Relaxed structures: Fd-3m MgCu2(110) on Imma MgB7(010)

3 cells of MgCu2(110) on 2 of MgB7(010), with [1-1-2] along [001]; the film is strained by −0.9% and −4.8% in the plane and +2.8% along its normal. The learned potential PET-MAD placed the film on the substrate, for up to three pairs of terminations. DFT then relaxed up to 6 Å on each side of the interface, with the rest of the substrate held and the rest of the film rigid, and the same atoms of each slab alone.

The interface (224 B, 60 Cu and 62 Mg atoms), relaxed in r2SCAN+rVV10:
346
Lattice="0 8.0925 0 -11.909 0 0 0 0 46.08" pbc="T T F"
Mg -7.411 1.989 6.763
Mg -1.456 1.989 6.763
Mg -5.974 5.217 7.235
Mg -0.02 5.217 7.235
B -8.909 4.261 7.747
B -2.955 4.261 7.747
B -5.965 7.854 7.677
B -0.011 7.854 7.677
B -11.88 3.065 7.99
B -5.925 3.065 7.99
B -8.952 0.984 8.135
B -2.997 0.984 8.135
B -11.883 1.389 8.435
B -5.928 1.389 8.435
B -8.94 2.672 8.438
B -2.985 2.672 8.438
B -7.411 0.346 8.532
B -1.456 0.346 8.532
B -10.451 0.353 8.528
B -4.497 0.353 8.528
B -10.388 3.699 8.533
B -4.434 3.699 8.533
B -7.455 3.698 8.563
B -1.501 3.698 8.563
B -9.858 5.392 8.725
B -7.998 5.39 8.736
B -3.904 5.392 8.725
B -2.043 5.39 8.736
B -10.96 6.776 8.749
B -5.006 6.776 8.749
B -6.895 6.773 8.756
B -0.94 6.773 8.756
B -10.977 1.325 10.02
B -6.882 1.327 10.032
B -5.022 1.325 10.02
B -0.928 1.327 10.032
B -9.859 2.719 10.033
B -3.904 2.719 10.033
B -7.999 2.719 10.051
B -2.045 2.719 10.051
B -10.394 4.409 10.195
B -7.463 4.406 10.21
B -4.439 4.409 10.195
B -1.508 4.406 10.21
B -8.93 5.47 10.247
B -2.976 5.47 10.247
B -10.438 7.732 10.196
B -7.427 7.734 10.202
B -4.483 7.732 10.196
B -1.473 7.734 10.202
B -5.954 6.676 10.261
B 0.001 6.676 10.261
B -11.907 4.97 10.881
B -5.953 4.97 10.881
B -8.931 7.168 10.886
B -2.977 7.168 10.886
B -11.908 0.204 11.098
B -5.953 0.204 11.098
B -8.932 3.841 11.099
B -2.978 3.841 11.099
Mg -8.932 1.097 11.964
Mg -2.977 1.097 11.964
Mg -5.955 2.95 11.964
Mg 0 2.95 11.964
Mg -10.42 6.069 11.964
Mg -7.443 6.069 11.964
Mg -4.466 6.069 11.964
Mg -1.489 6.069 11.964
B -5.955 0.198 12.835
B 0 0.198 12.835
B -8.932 3.848 12.835
B -2.977 3.848 12.835
B -5.955 4.98 13.091
B 0 4.98 13.091
B -8.932 7.159 13.091
B -2.977 7.159 13.091
B -8.932 5.473 13.707
B -2.977 5.473 13.707
B -5.955 6.666 13.707
B 0 6.666 13.707
B -10.403 4.408 13.753
B -7.461 4.408 13.753
B -4.448 4.408 13.753
B -1.506 4.408 13.753
B -10.438 7.731 13.753
B -7.426 7.731 13.753
B -4.483 7.731 13.753
B -1.471 7.731 13.753
B -10.982 1.322 13.901
B -6.881 1.322 13.901
B -5.027 1.322 13.901
B -0.927 1.322 13.901
B -9.859 2.724 13.901
B -8.005 2.724 13.901
B -3.904 2.724 13.901
B -2.05 2.724 13.901
B -9.859 5.368 15.234
B -8.005 5.368 15.234
B -3.904 5.368 15.234
B -2.05 5.368 15.234
B -10.982 6.771 15.234
B -6.881 6.771 15.234
B -5.027 6.771 15.234
B -0.927 6.771 15.234
B -10.438 0.361 15.382
B -7.426 0.361 15.382
B -4.483 0.361 15.382
B -1.471 0.361 15.382
B -5.955 1.427 15.429
B 0 1.427 15.429
B -8.932 2.619 15.429
B -2.977 2.619 15.429
B -10.403 3.685 15.382
B -7.461 3.685 15.382
B -4.448 3.685 15.382
B -1.506 3.685 15.382
B -8.932 0.934 16.044
B -2.977 0.934 16.044
B -5.955 3.113 16.044
B 0 3.113 16.044
B -8.932 4.244 16.301
B -2.977 4.244 16.301
B -5.955 7.894 16.301
B 0 7.894 16.301
Mg -10.42 2.023 17.172
Mg -7.443 2.023 17.172
Mg -4.466 2.023 17.172
Mg -1.489 2.023 17.172
Mg -5.955 5.143 17.172
Mg 0 5.143 17.172
Mg -8.932 6.996 17.172
Mg -2.977 6.996 17.172
B -8.932 4.244 18.043
B -2.977 4.244 18.043
B -5.955 7.894 18.043
B 0 7.894 18.043
B -8.932 0.934 18.299
B -2.977 0.934 18.299
B -5.955 3.113 18.299
B 0 3.113 18.299
B -5.955 1.427 18.915
B 0 1.427 18.915
B -8.932 2.619 18.915
B -2.977 2.619 18.915
B -10.438 0.361 18.961
B -7.426 0.361 18.961
B -4.484 0.361 18.961
B -1.471 0.361 18.961
B -10.403 3.685 18.961
B -7.461 3.685 18.961
B -4.448 3.685 18.961
B -1.506 3.685 18.961
B -9.859 5.368 19.11
B -8.005 5.368 19.11
B -3.904 5.368 19.11
B -2.05 5.368 19.11
B -10.982 6.771 19.11
B -6.881 6.771 19.11
B -5.027 6.771 19.11
B -0.927 6.771 19.11
B -10.982 1.322 20.442
B -6.881 1.322 20.442
B -5.027 1.322 20.442
B -0.927 1.322 20.442
B -9.859 2.724 20.442
B -8.005 2.724 20.442
B -3.904 2.724 20.442
B -2.05 2.724 20.442
B -10.403 4.408 20.59
B -7.461 4.408 20.59
B -4.448 4.408 20.59
B -1.506 4.408 20.59
B -8.932 5.473 20.637
B -2.977 5.473 20.637
B -5.955 6.666 20.637
B 0 6.666 20.637
B -10.438 7.731 20.59
B -7.426 7.731 20.59
B -4.483 7.731 20.59
B -1.471 7.731 20.59
B -5.955 4.98 21.252
B 0 4.98 21.252
B -8.932 7.159 21.252
B -2.977 7.159 21.252
B -5.955 0.198 21.509
B 0 0.198 21.509
B -8.932 3.848 21.509
B -2.977 3.848 21.509
Mg -8.932 1.097 22.38
Mg -2.977 1.097 22.38
Mg -5.955 2.95 22.38
Mg 0 2.95 22.38
Mg -10.42 6.069 22.38
Mg -7.443 6.069 22.38
Mg -4.466 6.069 22.38
Mg -1.489 6.069 22.38
B -11.901 0.224 23.244
B -5.934 0.223 23.285
B -8.927 3.824 23.257
B -2.967 3.831 23.261
B -11.907 4.973 23.478
B -5.947 4.979 23.511
B -8.92 7.162 23.492
B -2.97 7.165 23.503
B -8.932 5.45 24.08
B -2.968 5.464 24.098
B -11.895 6.678 24.075
B -5.944 6.677 24.117
B -10.425 7.74 24.139
B -1.458 7.745 24.143
B -10.415 4.384 24.153
B -7.453 4.402 24.176
B -4.431 4.401 24.161
B -1.493 4.404 24.171
B -7.411 7.74 24.178
B -4.461 7.737 24.21
B -10.959 1.328 24.324
B -0.905 1.341 24.337
B -9.85 2.71 24.33
B -6.854 1.341 24.373
B -5.001 1.334 24.378
B -7.994 2.715 24.355
B -3.886 2.718 24.359
B -2.028 2.725 24.366
B -9.881 5.35 25.568
B -8.005 5.376 25.584
B -3.883 5.38 25.612
B -2.021 5.371 25.588
B -10.976 6.749 25.578
B -6.887 6.751 25.616
B -0.892 6.758 25.557
B -5.025 6.745 25.658
B -10.429 0.35 25.78
B -7.385 0.365 25.848
B -1.441 0.362 25.776
B -10.408 3.656 25.82
B -4.396 3.704 25.81
B -1.486 3.701 25.845
B -4.466 0.362 25.89
B -11.881 1.408 25.878
B -8.919 2.633 25.894
B -2.932 2.645 25.91
B -7.474 3.692 25.852
B -5.928 1.426 25.951
B -8.882 0.983 26.394
B -5.961 3.088 26.415
B -2.91 0.962 26.51
B -0.041 3.103 26.523
B -8.952 4.282 26.642
B -2.934 4.326 26.726
B -11.871 7.809 26.68
B -5.958 7.87 26.691
Mg -9.147 6.918 27.138
Cu -5.518 4.967 27.271
Mg -2.13 6.791 27.449
Cu -1.022 1.307 27.738
Mg -10.422 1.906 27.703
Mg -4.099 2.446 27.864
Cu -10.742 4.702 27.866
Cu -4.492 7.468 28.101
Cu -7.371 0.363 28.174
Cu -7.903 4.271 28.396
Cu -3.559 4.928 28.842
Cu -11.639 7.374 28.826
Mg -1.175 3.68 28.895
Cu -5.739 3.643 29.449
Cu -9.514 0.557 29.546
Mg -6.251 6.217 29.528
Mg -2.382 0.727 29.694
Cu -7.718 2.178 29.712
Mg -9.19 6.11 29.824
Cu -1.695 6.186 29.822
Mg -5.373 0.914 29.894
Mg -10.06 3.42 29.952
Cu -11.655 1.282 30.517
Cu -3.729 2.949 30.649
Cu -3.848 6.77 30.607
Cu -11.557 5.525 30.662
Cu -7.638 0.091 30.889
Cu -7.609 4.184 30.905
Cu -1.695 2.101 31.919
Cu -3.696 0.786 32.006
Cu -11.65 3.436 31.985
Mg -2.165 4.745 31.987
Mg -5.156 4.874 32.049
Cu -7.659 6.181 32.15
Mg -10.183 7.506 32.097
Cu -5.66 7.527 32.135
Mg -1.226 7.525 32.095
Mg -9.138 2.072 32.188
Mg -6.165 2.201 32.198
Cu -9.655 4.801 32.161
Cu -11.65 1.443 33.264
Cu -3.652 2.813 33.27
Cu -11.67 5.477 33.285
Cu -3.647 6.839 33.282
Cu -7.64 0.108 33.367
Cu -7.671 4.151 33.374
Cu -9.642 0.776 34.582
Mg -5.174 0.788 34.582
Mg -2.199 0.761 34.582
Cu -7.656 2.124 34.582
Mg -10.138 3.459 34.582
Cu -5.673 3.474 34.582
Mg -1.205 3.486 34.582
Cu -3.687 4.821 34.582
Mg -9.144 6.183 34.582
Mg -6.168 6.157 34.582
Cu -1.703 6.171 34.582
Cu -11.626 7.519 34.582
Cu -7.657 0.098 35.833
Cu -11.625 1.454 35.833
Cu -3.687 2.796 35.833
Cu -7.656 4.152 35.833
Cu -11.627 5.493 35.833
Cu -3.686 6.849 35.833
Mg -9.129 2.121 37.017
Mg -6.182 2.122 37.019
Mg -5.16 4.819 37.017
Mg -2.213 4.819 37.019
Mg -10.152 7.517 37.019
Mg -1.19 7.516 37.017
Cu -3.686 0.777 37.074
Cu -1.702 2.124 37.052
Cu -11.625 3.474 37.074
Cu -9.641 4.821 37.052
Cu -7.656 6.172 37.074
Cu -5.671 7.519 37.052
Cu -7.596 0.068 38.4
Cu -11.68 1.482 38.394
Cu -3.627 2.765 38.4
Cu -7.71 4.179 38.394
Cu -11.566 5.463 38.4
Cu -3.741 6.877 38.394
Cu -9.639 0.775 39.398
Cu -5.669 3.472 39.398
Cu -1.699 6.17 39.398
Mg -2.159 0.702 39.465
Mg -5.204 0.844 39.465
Cu -7.652 2.125 39.533
Mg -10.098 3.399 39.465
Mg -1.234 3.541 39.465
Cu -3.683 4.823 39.533
Mg -6.128 6.097 39.465
Mg -9.174 6.239 39.465
Cu -11.622 7.52 39.533

The strained slab of Fd-3m MgCu2(110) alone (60 Cu and 30 Mg atoms), relaxed in r2SCAN+rVV10:
90
Lattice="0 8.0925 0 -11.909 0 0 0 0 25.6" pbc="T T F"
Cu -11.6 1.621 7.253
Cu -3.523 2.647 7.253
Cu -7.632 4.316 7.253
Cu -11.461 5.344 7.252
Cu -3.662 7.016 7.253
Cu -7.492 8.045 7.253
Cu -7.561 2.134 8.313
Cu -3.592 4.832 8.308
Cu -11.531 7.529 8.308
Mg -2.054 0.737 8.355
Cu -9.546 0.785 8.374
Mg -5.129 0.833 8.357
Mg -9.993 3.435 8.357
Cu -5.577 3.483 8.373
Mg -1.16 3.53 8.356
Mg -6.024 6.132 8.354
Mg -9.099 6.229 8.353
Cu -1.607 6.18 8.372
Cu -7.56 0.119 9.62
Cu -11.532 1.45 9.619
Cu -3.591 2.818 9.619
Cu -7.562 4.149 9.62
Cu -11.53 5.515 9.619
Cu -3.592 6.845 9.619
Cu -3.591 0.785 10.894
Mg -6.069 2.117 10.906
Cu -1.607 2.134 10.894
Mg -9.053 2.15 10.905
Cu -11.531 3.483 10.894
Cu -9.546 4.831 10.894
Mg -5.084 4.848 10.905
Mg -2.099 4.815 10.905
Cu -7.561 6.18 10.895
Mg -10.038 7.512 10.905
Cu -5.576 7.529 10.894
Mg -1.114 7.546 10.905
Cu -7.562 0.119 12.116
Cu -11.529 1.451 12.115
Cu -3.593 2.816 12.116
Cu -7.559 4.149 12.116
Cu -11.532 5.514 12.116
Cu -3.589 6.846 12.115
Cu -9.546 0.786 13.378
Mg -5.078 0.798 13.377
Mg -2.103 0.771 13.378
Cu -7.56 2.134 13.378
Mg -10.042 3.469 13.378
Cu -5.576 3.483 13.378
Mg -1.109 3.496 13.377
Cu -3.59 4.831 13.378
Mg -9.048 6.193 13.377
Mg -6.072 6.166 13.378
Cu -1.607 6.181 13.378
Cu -11.53 7.529 13.378
Cu -7.561 0.108 14.628
Cu -11.529 1.464 14.628
Cu -3.591 2.806 14.628
Cu -7.559 4.161 14.628
Cu -11.53 5.503 14.628
Cu -3.59 6.859 14.628
Mg -9.033 2.131 15.812
Mg -6.086 2.132 15.815
Cu -1.605 2.134 15.847
Cu -9.545 4.831 15.847
Mg -5.063 4.829 15.812
Mg -2.116 4.829 15.815
Mg -10.056 7.527 15.815
Cu -5.575 7.529 15.847
Mg -1.094 7.526 15.812
Cu -3.59 0.786 15.869
Cu -11.529 3.484 15.869
Cu -7.559 6.181 15.869
Cu -7.5 0.077 17.195
Cu -11.584 1.492 17.189
Cu -3.53 2.775 17.195
Cu -7.614 4.189 17.189
Cu -11.47 5.473 17.195
Cu -3.645 6.886 17.189
Cu -9.543 0.785 18.194
Cu -5.573 3.482 18.194
Cu -1.603 6.18 18.194
Mg -2.062 0.712 18.261
Mg -5.108 0.854 18.26
Cu -7.556 2.135 18.328
Mg -10.002 3.409 18.261
Mg -1.138 3.551 18.26
Cu -3.587 4.833 18.328
Mg -6.032 6.107 18.261
Mg -9.077 6.249 18.26
Cu -11.526 7.53 18.328

The interface (224 B, 60 Cu and 62 Mg atoms), relaxed in r2SCAN+rVV10:
346
Lattice="0 8.0925 0 -11.909 0 0 0 0 48" pbc="T T F"
Mg -7.411 1.989 7.325
Mg -1.456 1.989 7.325
Mg -5.974 5.217 7.796
Mg -0.02 5.217 7.796
B -5.965 7.854 8.238
B -0.011 7.854 8.238
B -8.909 4.261 8.309
B -2.955 4.261 8.309
B -11.88 3.065 8.551
B -5.925 3.065 8.551
B -8.952 0.984 8.696
B -2.997 0.984 8.696
B -11.883 1.389 8.997
B -5.928 1.389 8.997
B -8.94 2.672 8.999
B -2.985 2.672 8.999
B -7.411 0.346 9.093
B -1.456 0.346 9.093
B -10.451 0.353 9.089
B -4.497 0.353 9.089
B -10.388 3.699 9.094
B -7.455 3.698 9.124
B -4.434 3.699 9.094
B -1.501 3.698 9.124
B -9.858 5.392 9.287
B -7.998 5.39 9.297
B -3.904 5.392 9.287
B -2.043 5.39 9.297
B -10.96 6.776 9.311
B -6.895 6.773 9.318
B -5.006 6.776 9.311
B -0.94 6.773 9.318
B -10.977 1.325 10.582
B -6.882 1.327 10.593
B -5.022 1.325 10.582
B -0.928 1.327 10.593
B -9.859 2.719 10.594
B -7.999 2.719 10.612
B -3.904 2.719 10.594
B -2.045 2.719 10.612
B -10.394 4.409 10.757
B -7.463 4.406 10.772
B -4.439 4.409 10.757
B -1.508 4.406 10.772
B -8.93 5.47 10.809
B -2.976 5.47 10.809
B -5.954 6.676 10.823
B 0.001 6.676 10.823
B -10.438 7.732 10.758
B -7.427 7.734 10.764
B -4.483 7.732 10.758
B -1.473 7.734 10.764
B -11.907 4.97 11.443
B -5.953 4.97 11.443
B -8.931 7.168 11.447
B -2.977 7.168 11.447
B -11.908 0.204 11.659
B -5.953 0.204 11.659
B -8.932 3.841 11.66
B -2.978 3.841 11.66
Mg -8.932 1.097 12.525
Mg -2.977 1.097 12.525
Mg -5.955 2.95 12.525
Mg 0 2.95 12.525
Mg -10.42 6.069 12.525
Mg -7.443 6.069 12.525
Mg -4.466 6.069 12.525
Mg -1.489 6.069 12.525
B -5.955 0.198 13.396
B 0 0.198 13.396
B -8.932 3.848 13.396
B -2.977 3.848 13.396
B -5.955 4.98 13.653
B 0 4.98 13.653
B -8.932 7.159 13.653
B -2.977 7.159 13.653
B -10.403 4.408 14.315
B -7.461 4.408 14.315
B -4.448 4.408 14.315
B -1.506 4.408 14.315
B -8.932 5.473 14.268
B -2.977 5.473 14.268
B -5.955 6.666 14.268
B 0 6.666 14.268
B -10.438 7.731 14.315
B -7.426 7.731 14.315
B -4.483 7.731 14.315
B -1.471 7.731 14.315
B -10.982 1.322 14.463
B -6.881 1.322 14.463
B -5.027 1.322 14.463
B -0.927 1.322 14.463
B -9.859 2.724 14.463
B -8.005 2.724 14.463
B -3.904 2.724 14.463
B -2.05 2.724 14.463
B -9.859 5.368 15.796
B -8.005 5.368 15.796
B -3.904 5.368 15.796
B -2.05 5.368 15.796
B -10.982 6.771 15.796
B -6.881 6.771 15.796
B -5.027 6.771 15.796
B -0.927 6.771 15.796
B -10.438 0.361 15.944
B -7.426 0.361 15.944
B -4.483 0.361 15.944
B -1.471 0.361 15.944
B -10.403 3.685 15.944
B -7.461 3.685 15.944
B -4.448 3.685 15.944
B -1.506 3.685 15.944
B -5.955 1.427 15.99
B 0 1.427 15.99
B -8.932 2.619 15.99
B -2.977 2.619 15.99
B -8.932 0.934 16.606
B -2.977 0.934 16.606
B -5.955 3.113 16.606
B 0 3.113 16.606
B -8.932 4.244 16.862
B -2.977 4.244 16.862
B -5.955 7.894 16.862
B 0 7.894 16.862
Mg -10.42 2.023 17.733
Mg -7.443 2.023 17.733
Mg -4.466 2.023 17.733
Mg -1.489 2.023 17.733
Mg -5.955 5.143 17.733
Mg 0 5.143 17.733
Mg -8.932 6.996 17.733
Mg -2.977 6.996 17.733
B -8.932 4.244 18.605
B -2.977 4.244 18.605
B -5.955 7.894 18.605
B 0 7.894 18.605
B -8.932 0.934 18.861
B -2.977 0.934 18.861
B -5.955 3.113 18.861
B 0 3.113 18.861
B -10.438 0.361 19.523
B -7.426 0.361 19.523
B -4.484 0.361 19.523
B -1.471 0.361 19.523
B -5.955 1.427 19.477
B 0 1.427 19.477
B -8.932 2.619 19.477
B -2.977 2.619 19.477
B -10.403 3.685 19.523
B -7.461 3.685 19.523
B -4.448 3.685 19.523
B -1.506 3.685 19.523
B -9.859 5.368 19.671
B -8.005 5.368 19.671
B -3.904 5.368 19.671
B -2.05 5.368 19.671
B -10.982 6.771 19.671
B -6.881 6.771 19.671
B -5.027 6.771 19.671
B -0.927 6.771 19.671
B -10.982 1.322 21.004
B -6.881 1.322 21.004
B -5.027 1.322 21.004
B -0.927 1.322 21.004
B -9.859 2.724 21.004
B -8.005 2.724 21.004
B -3.904 2.724 21.004
B -2.05 2.724 21.004
B -10.403 4.408 21.152
B -7.461 4.408 21.152
B -4.448 4.408 21.152
B -1.506 4.408 21.152
B -8.932 5.473 21.198
B -2.977 5.473 21.198
B -5.955 6.666 21.198
B 0 6.666 21.198
B -10.438 7.731 21.152
B -7.426 7.731 21.152
B -4.483 7.731 21.152
B -1.471 7.731 21.152
B -5.955 4.98 21.814
B 0 4.98 21.814
B -8.932 7.159 21.814
B -2.977 7.159 21.814
B -5.955 0.198 22.07
B 0 0.198 22.07
B -8.932 3.848 22.07
B -2.977 3.848 22.07
Mg -8.932 1.097 22.941
Mg -2.977 1.097 22.941
Mg -5.955 2.95 22.941
Mg 0 2.95 22.941
Mg -10.42 6.069 22.941
Mg -7.443 6.069 22.941
Mg -4.466 6.069 22.941
Mg -1.489 6.069 22.941
B -11.906 0.218 23.823
B -5.957 0.215 23.833
B -8.943 3.807 23.816
B -2.985 3.831 23.818
B -5.957 4.974 24.045
B -0.001 4.971 24.052
B -8.931 7.153 24.067
B -2.977 7.168 24.055
B -8.936 5.434 24.643
B -2.976 5.462 24.647
B -0.004 6.678 24.647
B -10.414 4.371 24.723
B -7.465 4.379 24.702
B -4.458 4.405 24.721
B -1.504 4.396 24.706
B -5.946 6.674 24.673
B -10.433 7.736 24.728
B -7.426 7.729 24.742
B -4.478 7.748 24.733
B -1.469 7.745 24.719
B -10.986 1.325 24.936
B -6.897 1.316 24.93
B -5.039 1.328 24.931
B -0.93 1.326 24.912
B -9.872 2.701 24.939
B -8.017 2.702 24.919
B -3.922 2.725 24.908
B -2.05 2.716 24.907
B -9.868 5.318 26.13
B -7.961 5.317 26.124
B -2.041 5.367 26.134
B -10.989 6.771 26.136
B -3.916 5.392 26.165
B -6.864 6.744 26.178
B -4.999 6.764 26.19
B -0.935 6.766 26.159
B -10.467 0.366 26.388
B -7.422 0.362 26.412
B -4.487 0.357 26.403
B -1.461 0.377 26.381
B -2.973 2.651 26.448
B -10.393 3.645 26.425
B -7.467 3.67 26.358
B -4.46 3.716 26.374
B -1.514 3.692 26.375
B -5.999 1.388 26.504
B -0.017 1.404 26.501
B -8.925 2.636 26.502
B -6.002 3.106 26.938
B -8.931 0.998 27.063
B -2.918 1.005 27.052
B -0.034 3.015 27.052
B -3.003 4.336 27.211
B -8.884 4.292 27.275
B -5.947 7.829 27.283
B -0.03 7.84 27.267
Mg -8.864 6.861 27.488
Mg -11.603 5.146 27.761
Mg -2.777 6.944 27.837
Mg -4.561 2.022 28.112
Cu -6.348 6.097 28.446
Cu -1.975 3.1 28.458
Cu -10.356 0.479 28.557
Mg -8.762 2.5 29.033
Cu -6.359 3.675 29.345
Cu -8.485 4.997 29.361
Cu -0.532 7.579 29.428
Cu -2.604 0.939 29.479
Mg -11.86 2.286 29.704
Mg -4.011 4.819 29.658
Cu -10.408 6.383 29.809
Mg -8.003 7.834 29.902
Mg -5.038 7.766 29.862
Mg -1.102 5.013 30.084
Cu -4.509 2.324 30.404
Cu -6.672 1.758 30.899
Cu -10.419 4.33 30.907
Cu -6.56 5.619 30.856
Cu -2.528 7.061 30.85
Cu -10.521 0.342 30.988
Cu -2.35 2.888 30.977
Mg -8.044 3.64 32.096
Mg -1.031 0.948 32.198
Cu -10.464 2.338 32.245
Cu -2.56 4.991 32.236
Mg -8.947 6.363 32.248
Cu -4.519 6.361 32.185
Cu -6.498 7.741 32.188
Cu -8.496 0.964 32.306
Cu -0.497 3.687 32.316
Mg -0.022 6.373 32.308
Mg -3.973 0.905 32.389
Mg -5.061 3.739 32.386
Cu -6.511 5.703 33.441
Cu -10.477 0.291 33.48
Cu -6.489 1.648 33.489
Cu -2.5 2.987 33.498
Cu -10.417 4.359 33.491
Cu -2.525 7.017 33.484
Cu -2.513 0.969 34.76
Mg -8.964 2.331 34.76
Cu -4.496 2.319 34.76
Mg -0.03 2.304 34.76
Cu -6.482 3.667 34.76
Cu -8.466 5.016 34.76
Mg -4 5.002 34.76
Mg -1.024 5.029 34.76
Cu -10.452 6.364 34.76
Mg -7.97 7.699 34.76
Mg -4.994 7.726 34.76
Cu -0.526 7.714 34.76
Cu -10.446 0.305 35.993
Cu -6.481 1.644 36.009
Cu -2.507 3.002 35.993
Cu -10.451 4.342 36.009
Cu -6.476 5.7 35.993
Cu -2.512 7.04 36.009
Cu -8.461 0.976 37.243
Mg -4.003 0.95 37.229
Mg -1.032 0.973 37.215
Cu -10.453 2.325 37.249
Mg -7.972 3.648 37.229
Mg -5.001 3.671 37.215
Cu -0.522 3.673 37.243
Cu -2.514 5.023 37.249
Mg -0.033 6.345 37.229
Mg -8.971 6.368 37.215
Cu -4.492 6.371 37.243
Cu -6.483 7.72 37.249
Cu -10.444 0.282 38.464
Cu -2.505 2.98 38.464
Cu -6.474 5.677 38.464
Cu -6.509 1.626 38.555
Cu -10.479 4.324 38.555
Cu -2.539 7.021 38.555
Cu -2.522 0.947 39.74
Cu -4.497 2.327 39.67
Mg -0.071 2.296 39.74
Mg -8.946 2.404 39.736
Cu -6.492 3.645 39.74
Cu -8.467 5.024 39.67
Mg -4.041 4.993 39.74
Mg -1.007 5.101 39.736
Cu -10.461 6.342 39.74
Mg -8.011 7.691 39.74
Cu -0.527 7.722 39.67
Mg -4.976 7.799 39.736
Cu -10.39 0.42 40.82
Cu -2.45 3.118 40.82
Cu -6.42 5.815 40.82

The strained slab of Fd-3m MgCu2(110) alone (60 Cu and 30 Mg atoms), relaxed in r2SCAN+rVV10:
90
Lattice="0 8.0925 0 -11.909 0 0 0 0 25.6" pbc="T T F"
Cu -10.423 0.409 6.72
Cu -2.484 3.107 6.72
Cu -6.454 5.805 6.72
Cu -2.535 0.938 7.8
Mg -0.084 2.31 7.805
Mg -8.947 2.414 7.77
Cu -6.504 3.636 7.8
Mg -4.053 5.008 7.806
Mg -1.008 5.112 7.77
Cu -10.474 6.333 7.802
Mg -8.023 7.706 7.806
Mg -4.977 7.81 7.77
Cu -4.521 2.328 7.891
Cu -8.491 5.025 7.891
Cu -0.552 7.723 7.891
Cu -6.537 1.606 8.973
Cu -10.507 4.303 8.972
Cu -2.568 7.001 8.972
Cu -10.45 0.297 9.053
Cu -2.511 2.994 9.053
Cu -6.48 5.692 9.053
Mg -4.029 0.949 10.326
Cu -8.48 0.977 10.319
Mg -1.043 0.98 10.338
Cu -10.465 2.321 10.319
Mg -7.998 3.647 10.326
Mg -5.012 3.678 10.338
Cu -0.54 3.675 10.319
Cu -2.526 5.018 10.319
Mg -0.059 6.344 10.326
Mg -8.982 6.375 10.338
Cu -4.51 6.372 10.319
Cu -6.495 7.716 10.319
Cu -10.469 0.287 11.539
Cu -6.491 1.656 11.529
Cu -2.53 2.984 11.539
Cu -10.46 4.354 11.529
Cu -6.499 5.682 11.539
Cu -2.521 7.051 11.529
Cu -2.527 0.969 12.802
Mg -8.978 2.331 12.802
Cu -4.511 2.319 12.802
Mg -0.045 2.305 12.802
Cu -6.497 3.667 12.802
Cu -8.48 5.017 12.802
Mg -4.015 5.002 12.802
Mg -1.039 5.029 12.802
Cu -10.466 6.364 12.802
Mg -7.984 7.7 12.802
Mg -5.009 7.726 12.802
Cu -0.541 7.714 12.802
Cu -10.461 0.305 14.035
Cu -2.521 3.003 14.035
Cu -6.491 5.7 14.035
Cu -6.496 1.645 14.051
Cu -10.466 4.342 14.051
Cu -2.526 7.04 14.051
Cu -8.476 0.976 15.285
Mg -4.017 0.951 15.271
Mg -1.046 0.973 15.258
Cu -10.468 2.326 15.291
Mg -7.987 3.648 15.271
Mg -5.016 3.671 15.258
Cu -0.537 3.674 15.285
Cu -2.528 5.023 15.291
Mg -0.048 6.346 15.271
Mg -8.986 6.368 15.258
Cu -4.506 6.371 15.285
Cu -6.498 7.721 15.291
Cu -10.458 0.283 16.506
Cu -2.519 2.98 16.506
Cu -6.489 5.678 16.506
Cu -6.524 1.627 16.597
Cu -10.493 4.324 16.597
Cu -2.554 7.022 16.597
Cu -4.512 2.327 17.712
Cu -8.481 5.025 17.712
Cu -0.542 7.722 17.712
Cu -2.537 0.948 17.782
Mg -0.086 2.296 17.782
Mg -8.96 2.404 17.778
Cu -6.506 3.645 17.782
Mg -4.056 4.994 17.782
Mg -1.021 5.101 17.778
Cu -10.476 6.343 17.782
Mg -8.025 7.691 17.782
Mg -4.991 7.799 17.778
Cu -10.404 0.42 18.862
Cu -2.465 3.118 18.862
Cu -6.435 5.815 18.862
